Relaxed structures: Fm-3m HfN(100) on P63/mmc Nb2AlC(0001)

5 cells of HfN(100) on 6 of Nb2AlC(0001), with [011] along [11-20]; the film is strained by +0.8% and −3.0% in the plane and +0.5% along its normal. The learned potential PET-MAD placed the film on the substrate, for up to three pairs of terminations. DFT then relaxed up to 6 Å on each side of the interface, with the rest of the substrate held and the rest of the film rigid, and the same atoms of each slab alone.

The interface (12 Al, 12 C, 30 Hf, 30 N and 24 Nb atoms), relaxed in r2SCAN+rVV10:
108
Lattice="3.0966 0 0 0 16.0904 0 0 0 40.32" pbc="T T F"
Al 0.005 1.786 7.211
Al 1.553 4.467 7.211
Al 0.005 7.149 7.211
Al 1.553 9.831 7.211
Al 0.005 12.512 7.211
Al 1.553 15.194 7.211
Nb 1.547 0.892 9.427
Nb 3.095 3.574 9.427
Nb 1.547 6.255 9.427
Nb 3.095 8.937 9.427
Nb 1.547 11.619 9.427
Nb 3.095 14.3 9.427
C 3.096 0 10.663
C 1.547 2.682 10.663
C 3.096 5.364 10.663
C 1.547 8.045 10.663
C 3.096 10.727 10.663
C 1.547 13.409 10.663
Nb 0 1.788 11.916
Nb 1.548 4.47 11.916
Nb 0 7.151 11.916
Nb 1.548 9.833 11.916
Nb 0 12.515 11.916
Nb 1.548 15.196 11.916
Al 1.548 0.894 14.146
Al 0 3.576 14.146
Al 1.548 6.257 14.146
Al 0 8.939 14.146
Al 1.548 11.621 14.146
Al 0 14.303 14.146
Nb 0.007 7.131 16.286
Nb 1.531 9.867 16.299
Nb 1.559 4.444 16.406
Nb 0.008 12.553 16.43
Nb 0.014 1.782 16.5
Nb 1.557 15.213 16.509
C 1.558 8.053 17.459
C 0.001 5.391 17.607
C 3.057 10.719 17.562
C 1.594 2.704 17.746
C 1.596 13.372 17.73
C 3.071 16.079 17.792
Nb 0.001 8.901 18.664
Nb 1.544 6.342 18.773
Nb 1.492 11.504 18.864
Nb 1.473 0.903 19.038
Nb 0.103 3.67 18.954
Nb 0.096 14.212 19.01
Hf 2.235 9.02 21.43
Hf 2.428 5.774 21.54
Hf 2.339 2.557 21.608
Hf 2.42 12.273 21.561
Hf 2.328 15.47 21.614
N 0.841 0.97 21.727
N 0.775 4.149 21.739
N 0.841 10.691 21.715
N 0.768 13.896 21.733
N 0.822 7.373 21.766
N 2.357 2.585 23.884
N 2.357 5.804 23.881
Hf 0.816 7.422 23.944
N 2.365 9.027 23.857
Hf 0.823 10.629 23.941
N 2.359 12.242 23.87
N 2.355 15.461 23.889
Hf 0.821 0.978 24
Hf 0.797 4.195 23.982
Hf 0.795 13.851 23.988
Hf 2.357 2.59 26.195
Hf 2.359 5.812 26.199
N 0.808 7.417 26.248
Hf 2.357 9.025 26.197
N 0.809 10.627 26.24
Hf 2.361 12.233 26.19
Hf 2.355 15.458 26.198
N 0.806 0.978 26.265
N 0.811 4.205 26.257
N 0.81 13.845 26.259
Hf 0.808 0.978 28.486
N 2.356 2.587 28.486
Hf 0.808 4.196 28.486
N 2.356 5.805 28.486
Hf 0.808 7.414 28.486
N 2.356 9.023 28.486
Hf 0.808 10.632 28.486
N 2.356 12.241 28.486
Hf 0.808 13.85 28.486
N 2.356 15.459 28.486
Hf 2.357 2.585 30.744
Hf 2.357 5.803 30.744
Hf 2.357 9.021 30.744
Hf 2.357 12.239 30.744
Hf 2.357 15.457 30.744
N 0.811 0.977 30.761
N 0.811 4.195 30.761
N 0.811 7.413 30.761
N 0.811 10.631 30.761
N 0.811 13.849 30.761
Hf 0.813 0.977 32.91
Hf 0.813 4.195 32.91
Hf 0.813 7.413 32.91
Hf 0.813 10.631 32.91
Hf 0.813 13.849 32.91
N 2.362 2.586 33.121
N 2.362 5.804 33.121
N 2.362 9.022 33.121
N 2.362 12.24 33.121
N 2.362 15.458 33.121

The strained slab of Fm-3m HfN(100) alone (30 Hf and 30 N atoms), relaxed in r2SCAN+rVV10:
60
Lattice="3.0966 0 0 0 16.0904 0 0 0 25.6" pbc="T T F"
N 0.473 0.923 7.055
N 0.473 4.141 7.055
N 0.473 7.359 7.055
N 0.473 10.577 7.055
N 0.473 13.795 7.055
Hf 2.021 2.532 7.249
Hf 2.021 5.75 7.249
Hf 2.021 8.968 7.249
Hf 2.021 12.186 7.249
Hf 2.021 15.404 7.249
Hf 0.473 0.923 9.438
N 2.021 2.532 9.354
Hf 0.473 4.141 9.438
N 2.021 5.75 9.355
Hf 0.473 7.359 9.438
N 2.021 8.968 9.355
Hf 0.473 10.577 9.438
N 2.021 12.186 9.355
Hf 0.473 13.795 9.438
N 2.021 15.404 9.355
Hf 2.021 2.532 11.597
Hf 2.021 5.75 11.597
Hf 2.021 8.969 11.597
Hf 2.021 12.187 11.597
Hf 2.021 15.405 11.597
N 0.473 0.923 11.721
N 0.473 4.141 11.721
N 0.473 7.359 11.72
N 0.473 10.578 11.721
N 0.473 13.796 11.721
Hf 0.473 0.923 13.928
N 2.021 2.532 13.928
Hf 0.473 4.141 13.928
N 2.021 5.75 13.928
Hf 0.473 7.359 13.928
N 2.021 8.969 13.928
Hf 0.473 10.578 13.928
N 2.021 12.187 13.928
Hf 0.473 13.796 13.928
N 2.021 15.405 13.928
N 0.476 0.922 16.202
Hf 2.022 2.53 16.185
N 0.476 4.14 16.202
Hf 2.022 5.748 16.185
N 0.476 7.359 16.202
Hf 2.022 8.967 16.185
N 0.476 10.577 16.202
Hf 2.022 12.185 16.185
N 0.476 13.795 16.202
Hf 2.022 15.403 16.185
Hf 0.478 0.923 18.352
Hf 0.478 4.141 18.352
Hf 0.478 7.359 18.352
Hf 0.478 10.577 18.352
Hf 0.478 13.795 18.352
N 2.027 2.531 18.563
N 2.027 5.749 18.563
N 2.027 8.967 18.563
N 2.027 12.185 18.563
N 2.027 15.404 18.563

The interface (12 Al, 12 C, 30 Hf, 30 N and 24 Nb atoms), relaxed in r2SCAN+rVV10:
108
Lattice="3.0966 0 0 0 16.0904 0 0 0 40.32" pbc="T T F"
Nb 0.003 1.786 7.187
Nb 1.551 4.468 7.187
Nb 0.003 7.15 7.187
Nb 1.551 9.832 7.187
Nb 0.003 12.513 7.187
Nb 1.551 15.195 7.187
C 1.551 2.679 8.358
C 0.003 5.361 8.358
C 1.551 8.043 8.358
C 0.003 10.724 8.358
C 1.551 13.406 8.358
C 0.003 16.088 8.358
Nb 1.553 0.893 9.609
Nb 0.004 3.575 9.609
Nb 1.553 6.256 9.609
Nb 0.004 8.938 9.609
Nb 1.553 11.62 9.609
Nb 0.004 14.302 9.609
Al 0 1.788 11.845
Al 1.548 4.47 11.845
Al 0 7.151 11.845
Al 1.548 9.833 11.845
Al 0 12.515 11.845
Al 1.548 15.196 11.845
Nb 1.549 0.89 14.052
Nb 0.001 3.587 14.062
Nb 1.549 6.264 14.106
Nb 0.001 8.925 14.114
Nb 1.549 11.621 14.088
Nb 0.001 14.3 14.078
C 0.001 0.005 15.298
C 1.549 2.677 15.289
C 0.001 10.742 15.341
C 1.549 13.425 15.339
C 0.001 5.367 15.352
C 1.549 8.034 15.388
Nb 0.001 1.787 16.512
Nb 1.549 15.235 16.549
Nb 1.549 4.433 16.551
Nb 0.001 7.139 16.638
Nb 1.549 9.854 16.571
Nb 0.001 12.546 16.577
Al 1.549 1.038 18.82
Al 0.001 3.573 18.818
Al 0 9.141 18.839
Al 1.548 11.601 18.845
Al 3.096 14.416 18.797
Al 1.549 6.007 18.891
Hf 3.095 11.67 21.413
Hf 3.095 2.045 21.451
Hf 3.095 5.215 21.478
Hf 3.095 8.475 21.673
Hf 3.095 14.881 21.678
N 1.547 0.376 21.786
N 1.547 3.635 21.788
N 1.547 6.898 21.779
N 1.547 13.29 21.831
N 1.547 10.07 21.858
N 3.095 2.033 23.872
N 3.095 5.233 23.877
N 3.095 8.467 23.926
N 3.095 11.68 23.927
N 3.095 14.894 23.919
Hf 1.547 0.441 23.996
Hf 1.547 3.628 23.952
Hf 1.547 6.829 23.991
Hf 1.547 10.089 24.001
Hf 1.547 13.271 24.006
Hf 3.095 2.025 26.231
Hf 3.095 5.245 26.23
Hf 3.095 8.457 26.228
Hf 3.095 14.902 26.222
N 1.547 0.419 26.294
N 1.547 3.636 26.271
N 1.547 6.85 26.286
N 1.547 10.072 26.299
Hf 3.095 11.681 26.256
N 1.547 13.287 26.3
Hf 1.546 0.417 28.522
N 3.095 2.026 28.522
Hf 1.546 3.635 28.522
N 3.095 5.244 28.522
Hf 1.546 6.854 28.522
N 3.095 8.463 28.522
Hf 1.546 10.072 28.522
N 3.095 11.681 28.522
Hf 1.546 13.29 28.522
N 3.095 14.899 28.522
N 1.55 0.416 30.796
Hf 3.096 2.024 30.779
N 1.55 3.634 30.796
Hf 3.096 5.242 30.779
N 1.55 6.852 30.796
Hf 3.096 8.46 30.779
N 1.55 10.07 30.796
Hf 3.096 11.679 30.779
N 1.55 13.289 30.796
Hf 3.096 14.897 30.779
Hf 1.551 0.416 32.946
Hf 1.551 3.635 32.946
Hf 1.551 6.853 32.946
Hf 1.551 10.071 32.946
Hf 1.551 13.289 32.946
N 0.004 2.025 33.157
N 0.004 5.243 33.157
N 0.004 8.461 33.157
N 0.004 11.68 33.157
N 0.004 14.898 33.157
